Relaxed surfaces of RhBe (Pm-3m)

Miller indices refer to the conventional cell with roughly a = 2.7 Å. A slab's termination, or an adsorbate's site, needn't be the most stable one. Unless it was free, the lattice is the bulk crystal's, which may come from another functional.

A (110) slab (4 Be and 4 Rh atoms), relaxed in RPBE:
8
Lattice="2.7978 0 0 0 3.9567 0 0 0 20.2751" pbc="T T F"
Rh 0 1.978 7.149
Be 1.399 0 7.338
Be 1.399 1.978 9.067
Rh 0 0 9.185
Rh 0 1.978 11.09
Be 1.399 0 11.208
Be 1.399 1.978 12.937
Rh 0 0 13.127

A (110) slab with N added as an adsorbate (16 Be, 1 N and 16 Rh atoms), relaxed in RPBE with the first 16 atoms held:
33
Lattice="5.5957 3.9567 0 -5.5957 3.9567 0 0 0 20.2751" pbc="T T F"
Rh -2.798 1.978 5.899
Rh 0 1.978 5.899
Rh 2.798 1.978 5.899
Rh 0 5.935 5.899
Be -4.197 3.957 6.088
Be -1.399 3.957 6.088
Be 1.399 3.957 6.088
Be 4.197 3.957 6.088
Be -1.399 1.978 7.817
Be 1.399 1.978 7.817
Be -1.399 5.935 7.817
Be 1.399 5.935 7.817
Rh 0 0 7.935
Rh -2.798 3.957 7.935
Rh 0 3.957 7.935
Rh 2.798 3.957 7.935
Rh -2.798 1.978 9.836
Rh -0.004 1.978 9.84
Rh 0.004 5.935 9.84
Rh 2.798 1.978 9.853
Be 1.401 3.939 9.952
Be 4.195 3.939 9.952
Be -4.195 3.975 9.952
Be -1.401 3.975 9.952
Be 1.402 1.978 11.682
Be -1.402 5.935 11.682
Be -1.28 1.978 11.83
Be 1.28 5.935 11.83
Rh 0 0 11.859
Rh -2.798 3.938 11.878
Rh 0 3.957 11.859
Rh 2.798 3.975 11.878
N -2.798 1.978 12.479

A (110) slab with N added as an adsorbate (16 Be, 1 N and 16 Rh atoms), relaxed in RPBE with the first 16 atoms held:
33
Lattice="5.5957 3.9567 0 -5.5957 3.9567 0 0 0 20.2751" pbc="T T F"
Rh -2.798 1.978 5.899
Rh 0 1.978 5.899
Rh 2.798 1.978 5.899
Rh 0 5.935 5.899
Be -4.197 3.957 6.088
Be -1.399 3.957 6.088
Be 1.399 3.957 6.088
Be 4.197 3.957 6.088
Be -1.399 1.978 7.817
Be 1.399 1.978 7.817
Be -1.399 5.935 7.817
Be 1.399 5.935 7.817
Rh 0 0 7.935
Rh -2.798 3.957 7.935
Rh 0 3.957 7.935
Rh 2.798 3.957 7.935
Rh 0.003 5.908 9.849
Rh 2.795 5.908 9.849
Rh 0.004 1.994 9.872
Rh 2.794 1.994 9.872
Be -1.436 3.947 9.9
Be 4.234 3.947 9.9
Be 1.399 3.958 9.9
Be -4.197 3.959 9.966
Be -1.425 1.966 11.674
Be -1.373 5.922 11.674
Be 1.399 6.009 11.656
Be 1.399 1.886 11.832
Rh -2.757 3.93 11.859
Rh -0.003 3.948 11.936
Rh 2.8 3.948 11.936
Rh 5.555 3.93 11.859
N 1.399 3.195 12.949

A (110) slab with O added as an adsorbate (16 Be, 1 O and 16 Rh atoms), relaxed in RPBE with the first 16 atoms held:
33
Lattice="5.5957 3.9567 0 -5.5957 3.9567 0 0 0 20.2751" pbc="T T F"
Rh -2.798 1.978 5.899
Rh 0 1.978 5.899
Rh 2.798 1.978 5.899
Rh 0 5.935 5.899
Be -4.197 3.957 6.088
Be -1.399 3.957 6.088
Be 1.399 3.957 6.088
Be 4.197 3.957 6.088
Be -1.399 1.978 7.817
Be 1.399 1.978 7.817
Be -1.399 5.935 7.817
Be 1.399 5.935 7.817
Rh 0 0 7.935
Rh -2.798 3.957 7.935
Rh 0 3.957 7.935
Rh 2.798 3.957 7.935
Rh -2.798 1.978 9.822
Rh 2.798 1.978 9.816
Rh -0.034 1.978 9.873
Be 1.399 3.928 9.939
Be 4.196 3.928 9.939
Be -4.196 3.985 9.939
Be -1.399 3.985 9.939
Rh 0.034 5.935 9.873
Be 1.435 1.978 11.665
Be -1.435 5.935 11.665
Rh 2.798 3.888 11.83
Rh -2.798 4.026 11.83
Rh 0 0 11.851
Be -1.483 1.978 11.933
Rh 0 3.957 11.851
Be 1.483 5.935 11.933
O -2.798 1.978 12.828

A (110) slab with O added as an adsorbate (16 Be, 1 O and 16 Rh atoms), relaxed in RPBE with the first 16 atoms held:
33
Lattice="5.5957 3.9567 0 -5.5957 3.9567 0 0 0 20.2751" pbc="T T F"
Rh -2.798 1.978 5.899
Rh 0 1.978 5.899
Rh 2.798 1.978 5.899
Rh 0 5.935 5.899
Be -4.197 3.957 6.088
Be -1.399 3.957 6.088
Be 1.399 3.957 6.088
Be 4.197 3.957 6.088
Be -1.399 1.978 7.817
Be 1.399 1.978 7.817
Be -1.399 5.935 7.817
Be 1.399 5.935 7.817
Rh 0 0 7.935
Rh -2.798 3.957 7.935
Rh 0 3.957 7.935
Rh 2.798 3.957 7.935
Rh -2.789 1.99 9.822
Rh -0.008 5.947 9.822
Rh 0.015 1.981 9.867
Rh 2.783 1.981 9.867
Be -4.197 3.939 9.953
Be -1.419 3.963 9.951
Be 1.399 3.969 9.962
Be 4.216 3.963 9.951
Be -1.411 2.024 11.646
Be 1.399 5.918 11.643
Be -1.387 5.98 11.646
Be 1.399 2.114 11.842
Rh -0.036 4.022 11.845
Rh 2.834 4.022 11.845
Rh -2.798 3.921 11.934
Rh 0 7.878 11.934
O 1.399 1.07 12.961
